Relaxed structures: P21/c ZnAs2(100) on Fdd2 Sr3P4(010)

2 cells of ZnAs2(100) on 3 of Sr3P4(010), with [010] along [101]; the film is strained by +4.6% and −2.2% in the plane and −0.8% along its normal. The learned potential PET-MAD placed the film on the substrate, for up to three pairs of terminations. DFT then relaxed up to 6 Å on each side of the interface, with the rest of the substrate held and the rest of the film rigid, and the same atoms of each slab alone.

The interface (96 As, 72 P, 54 Sr and 48 Zn atoms), relaxed in r2SCAN+rVV10:
270
Lattice="2.9185 7.1356 0 -14.5926 7.1356 0 0 0 64.8" pbc="T T F"
P -11.784 8.416 6.65
P -5.947 8.416 6.65
P -0.11 8.416 6.65
Sr -0.114 0.204 6.672
Sr -8.87 7.34 6.672
Sr -3.033 7.34 6.672
P -4.349 4.746 7.863
P 1.488 4.746 7.863
P -7.268 11.881 7.863
P -4.361 2.476 7.962
P -13.117 9.612 7.962
P -7.279 9.612 7.962
Sr -1.486 3.476 8.15
Sr -10.242 10.611 8.15
Sr -4.405 10.611 8.15
P -8.82 5.839 9.3
P -2.983 5.839 9.3
P -11.738 12.974 9.3
Sr -11.706 7.068 9.41
Sr -5.869 7.068 9.41
Sr -0.032 7.068 9.41
Sr -4.362 3.547 10.894
Sr -13.117 10.682 10.894
Sr -7.28 10.682 10.894
P -1.505 2.248 10.998
P -10.261 9.384 10.998
P -4.424 9.384 10.998
Sr -8.777 7.136 12.331
Sr -2.94 7.136 12.331
Sr 2.897 7.136 12.331
P -11.684 8.287 12.311
P -5.846 8.287 12.311
P -0.009 8.287 12.311
P -11.683 5.984 12.35
P -5.846 5.984 12.35
P -0.009 5.984 12.35
Sr -7.288 3.6 13.749
Sr -1.451 3.6 13.749
P -4.433 4.876 13.667
P 1.404 4.876 13.667
Sr -10.207 10.736 13.749
P -7.352 12.012 13.667
P -0.055 1.308 15.333
Sr -11.666 7.168 15.251
Sr -5.829 7.168 15.251
Sr 0.008 7.168 15.251
P -8.811 8.444 15.333
P -2.974 8.444 15.333
P -1.469 2.417 16.65
P -10.224 9.552 16.65
P -4.387 9.552 16.65
Sr -4.4 3.568 16.669
Sr 1.438 3.568 16.669
P -7.306 4.719 16.689
P -1.469 4.719 16.689
Sr -7.318 10.703 16.669
P -10.224 11.854 16.689
P -11.729 5.827 18.006
P -5.892 5.827 18.006
P -0.055 5.827 18.006
Sr -8.748 7.103 18.088
Sr -2.911 7.103 18.088
Sr -11.666 14.239 18.088
Sr -1.451 3.535 19.59
Sr -10.207 10.671 19.59
Sr -4.37 10.671 19.59
P -4.433 2.259 19.672
P -13.189 9.395 19.672
P -7.352 9.395 19.672
P -0.009 1.151 20.989
P -8.765 5.984 21.028
P -2.928 5.984 21.028
Sr -11.696 7.136 21.008
Sr -5.859 7.136 21.008
Sr -0.022 7.136 21.008
P -8.765 8.287 20.989
P -2.928 8.287 20.989
P -11.683 13.12 21.028
P -7.352 4.876 22.345
P -1.515 4.876 22.345
P -10.27 12.012 22.345
Sr -4.37 3.6 22.427
Sr 1.467 3.6 22.427
Sr -7.288 10.736 22.427
Sr 0.008 0.033 23.929
Sr -8.748 7.168 23.929
Sr -2.911 7.168 23.929
P -11.729 8.444 24.011
P -5.892 8.444 24.011
P -0.055 8.444 24.011
P -4.387 2.417 25.328
Sr -1.481 3.568 25.347
P -13.143 9.552 25.328
P -7.306 9.552 25.328
Sr -10.237 10.703 25.347
Sr -4.4 10.703 25.347
P -4.387 4.719 25.367
P 1.45 4.719 25.367
P -7.306 11.854 25.367
P -8.799 5.825 26.696
P -2.973 5.822 26.687
P -11.723 12.978 26.675
Sr -11.668 7.147 26.769
Sr -5.842 7.088 26.777
Sr 0.037 7.105 26.801
Sr -4.413 3.416 28.18
Sr 1.413 3.536 28.209
Sr -7.307 10.736 28.297
P -1.564 2.256 28.417
P -4.495 9.321 28.401
P -10.249 9.5 28.358
P -11.687 6.175 29.646
P -5.931 5.939 29.686
P -0.026 5.98 29.711
Sr -2.96 6.959 29.683
Sr -8.809 7.239 29.72
P -11.711 8.415 29.681
Sr -0.048 0.096 29.835
P -5.854 8.194 29.816
P -0.063 8.261 29.772
P -4.554 4.59 30.801
P 1.427 4.809 30.891
Sr -4.591 10.717 31.037
Sr -10.315 11.073 31.006
Sr -1.5 3.574 31.174
P -10.407 5.245 31.22
As 0.205 1.555 33.029
Zn -3.925 4.617 33.034
Zn 1.235 3.916 33.087
As -2.108 6.263 33.129
Zn -10.634 6.814 33.072
As -9.584 9.135 33.138
As -7.166 5.249 33.453
Zn -6.086 7.417 33.574
As -1.872 2.08 34.243
As -12.777 7.351 34.342
As -11.188 10.642 34.36
As -0.231 5.453 34.507
As -3.816 7.39 34.514
As -7.626 9.059 34.542
As -9.161 5.679 34.709
As -5.475 4.067 34.76
Zn 0.493 7.403 35.844
Zn -10.575 12.625 35.834
As -1.127 3.7 35.931
As -12.06 9.046 35.954
Zn -3.166 9.197 36.047
Zn -6.916 10.912 36.026
As -4.601 5.785 36.202
As -8.366 7.397 36.183
As 2.232 6.422 37.234
Zn 0.731 2.907 37.304
As -1.331 8.254 37.258
As -5.081 9.983 37.264
As -8.744 11.847 37.262
Zn -2.813 4.653 37.387
Zn -6.537 6.5 37.438
Zn -10.256 8.276 37.391
As 0.008 1.033 38.794
As -3.576 2.818 38.841
As -7.288 4.601 38.794
As 1.523 4.742 38.844
As -10.873 6.386 38.841
As -2.167 6.564 38.807
As -5.774 8.31 38.844
As -9.463 10.132 38.807
As -5.65 3.264 40.102
As -0.122 6.115 40.107
As -12.946 6.832 40.102
As -7.418 9.683 40.107
Zn -2.071 1.274 40.157
Zn -9.367 4.842 40.157
Zn -3.661 8.085 40.157
Zn -10.957 11.652 40.157
Zn -5.146 4.526 42.129
Zn -0.633 4.854 42.13
Zn -12.443 8.094 42.129
Zn -7.929 8.422 42.13
As -1.562 2.539 42.182
As -8.858 6.107 42.182
As -4.168 6.816 42.179
As -11.464 10.384 42.179
As -3.637 2.981 43.443
As 1.481 4.623 43.441
As -10.933 6.548 43.443
As -5.815 8.191 43.441
As 0.074 1.198 43.49
As -7.223 4.766 43.49
As -2.124 6.368 43.48
As -9.421 9.936 43.48
Zn 2.234 6.454 44.905
Zn -1.414 8.256 44.903
Zn -5.062 10.022 44.905
Zn -8.71 11.823 44.903
As 0.777 2.938 45.035
As -2.897 4.661 45.031
As -6.519 6.506 45.035
As -10.193 8.229 45.031
As 0.394 7.322 46.22
As -3.227 9.165 46.226
As -6.902 10.889 46.22
As -10.524 12.733 46.226
Zn -1.06 3.805 46.351
Zn -4.711 5.57 46.35
Zn -8.356 7.373 46.351
Zn -12.008 9.138 46.35
As -1.819 1.927 47.764
As -5.404 3.712 47.811
As -9.115 5.494 47.764
As -0.304 5.635 47.814
As -12.7 7.279 47.811
As -3.994 7.457 47.778
As -7.601 9.203 47.814
As -11.29 11.025 47.778
As -0.181 0.589 49.072
Zn -3.898 2.167 49.127
As -7.477 4.157 49.072
Zn 1.809 5.41 49.127
Zn -11.194 5.735 49.127
As -1.949 7.008 49.077
Zn -5.488 8.978 49.127
As -9.245 10.576 49.077
Zn 0.323 1.852 51.1
As 1.302 4.142 51.149
Zn -6.973 5.42 51.1
Zn -2.46 5.747 51.1
As -5.995 7.71 51.149
Zn -9.757 9.315 51.1
As -3.389 3.433 51.152
As -10.685 7.001 51.152
As -5.464 3.874 52.413
As -0.346 5.517 52.412
As -12.761 7.442 52.413
As -7.642 9.085 52.412
As -1.753 2.092 52.46
As -9.05 5.66 52.46
As -3.951 7.261 52.451
As -11.248 10.829 52.451
Zn 0.408 7.337 53.841
Zn -3.231 9.159 53.84
Zn -6.889 10.905 53.841
Zn -10.527 12.726 53.84
As -1.048 3.835 54.016
As -4.724 5.548 54.013
As -8.344 7.403 54.016
As -12.02 9.116 54.013
As 2.252 6.501 55.169
As -1.433 8.205 55.15
As -5.045 10.069 55.169
As -8.73 11.773 55.15
Zn 0.758 2.901 55.319
Zn -2.884 4.697 55.336
Zn -6.538 6.468 55.319
Zn -10.181 8.264 55.336
As -3.535 2.773 56.713
As 1.494 4.756 56.738
As -10.832 6.341 56.713
As -5.803 8.324 56.738
As 0.053 1.079 56.778
As -7.243 4.646 56.778
As -2.241 6.566 56.776
As -9.538 10.133 56.776
Zn 0.064 6.582 57.63
Zn -2.899 9.931 57.625
Zn -7.232 10.15 57.63
Zn -10.196 13.498 57.625
As -1.906 1.611 58.178
As -9.202 5.178 58.178
As -3.885 7.785 58.184
As -11.182 11.352 58.184

The strained slab of P21/c ZnAs2(100) alone (96 As and 48 Zn atoms), relaxed in r2SCAN+rVV10:
144
Lattice="2.9185 7.1356 0 -14.5926 7.1356 0 0 0 38.4" pbc="T T F"
As 0.175 1.541 6.619
As -7.121 5.109 6.619
As -2.223 6.024 6.614
As -9.52 9.592 6.614
Zn 1.156 3.707 7.167
Zn -3.232 3.874 7.169
Zn -6.14 7.274 7.167
Zn -10.528 7.442 7.169
As -1.78 2.044 8.025
As -9.076 5.611 8.025
As -3.837 7.248 8.042
As -11.133 10.816 8.042
As -5.514 3.935 8.096
As -0.313 5.5 8.074
As -12.81 7.503 8.096
As -7.609 9.068 8.074
Zn 0.422 7.359 9.515
Zn -3.227 9.139 9.503
Zn -6.875 10.927 9.515
Zn -10.523 12.707 9.503
As -1.07 3.755 9.633
As -8.367 7.323 9.633
As -4.676 5.622 9.656
As -11.972 9.19 9.656
As 2.229 6.428 10.823
As -1.391 8.284 10.828
As -5.067 9.995 10.823
As -8.687 11.852 10.828
Zn 0.774 2.921 10.962
Zn -2.876 4.674 10.969
Zn -6.522 6.489 10.962
Zn -10.172 8.242 10.969
As 0.019 1.036 12.365
As -3.566 2.821 12.412
As -7.278 4.603 12.365
As 1.533 4.744 12.415
As -10.862 6.388 12.412
As -2.157 6.566 12.378
As -5.763 8.312 12.415
As -9.453 10.134 12.378
Zn -2.061 1.276 13.727
As -5.64 3.266 13.673
Zn -9.357 4.844 13.727
As -0.111 6.117 13.678
As -12.936 6.834 13.673
Zn -3.65 8.087 13.728
As -7.408 9.685 13.678
Zn -10.947 11.655 13.728
Zn -5.136 4.529 15.7
Zn -0.623 4.856 15.701
As -4.157 6.819 15.75
Zn -12.432 8.096 15.7
Zn -7.919 8.424 15.701
As -11.454 10.386 15.75
As -1.552 2.542 15.752
As -8.848 6.11 15.752
As -3.627 2.983 17.013
As 1.492 4.626 17.012
As -10.923 6.551 17.013
As -5.805 8.194 17.012
As 0.084 1.201 17.06
As -7.212 4.769 17.06
As -2.114 6.37 17.051
As -9.41 9.938 17.051
Zn 2.244 6.456 18.476
Zn -1.404 8.258 18.474
Zn -5.052 10.024 18.476
Zn -8.7 11.826 18.474
As 0.787 2.941 18.606
As -2.886 4.663 18.602
As -6.509 6.509 18.606
As -10.183 8.231 18.602
As 0.404 7.324 19.791
As -3.217 9.167 19.797
As -6.892 10.892 19.791
As -10.513 12.735 19.797
Zn -1.05 3.808 19.922
Zn -4.701 5.572 19.921
Zn -8.346 7.375 19.922
Zn -11.997 9.14 19.921
As -1.809 1.929 21.335
As -9.105 5.497 21.335
As -3.984 7.46 21.348
As -11.28 11.027 21.348
As -5.393 3.714 21.382
As -0.294 5.638 21.385
As -12.69 7.282 21.382
As -7.59 9.206 21.385
As -0.17 0.592 22.643
As -7.467 4.16 22.643
As -1.938 7.011 22.648
As -9.235 10.578 22.648
Zn -3.888 2.17 22.698
Zn 1.819 5.413 22.698
Zn -11.184 5.737 22.698
Zn -5.477 8.98 22.698
Zn 0.333 1.854 24.67
As -3.379 3.435 24.723
As 1.312 4.144 24.72
Zn -6.963 5.422 24.67
Zn -2.45 5.75 24.671
As -10.675 7.003 24.723
As -5.984 7.712 24.72
Zn -9.746 9.318 24.671
As -1.743 2.094 26.031
As -5.454 3.877 25.983
As -0.335 5.519 25.982
As -9.039 5.662 26.031
As -3.941 7.264 26.021
As -12.75 7.444 25.983
As -7.632 9.087 25.982
As -11.237 10.832 26.021
Zn 0.418 7.339 27.412
Zn -3.22 9.161 27.411
Zn -6.878 10.907 27.412
Zn -10.517 12.729 27.411
As -1.037 3.838 27.586
As -4.714 5.551 27.584
As -8.334 7.405 27.586
As -12.01 9.119 27.584
As 2.262 6.504 28.739
As -1.423 8.208 28.721
As -5.034 10.072 28.739
As -8.719 11.775 28.721
Zn 0.769 2.903 28.89
Zn -2.874 4.699 28.907
Zn -6.528 6.471 28.89
Zn -10.17 8.267 28.907
As 0.063 1.081 30.349
As -3.525 2.775 30.284
As -7.233 4.649 30.349
As 1.504 4.759 30.309
As -10.821 6.343 30.284
As -2.231 6.568 30.347
As -5.792 8.326 30.309
As -9.527 10.136 30.347
Zn 0.075 6.585 31.201
Zn -2.889 9.933 31.196
Zn -7.222 10.153 31.201
Zn -10.185 13.501 31.196
As -1.895 1.613 31.748
As -9.191 5.181 31.748
As -3.875 7.787 31.755
As -11.172 11.355 31.755
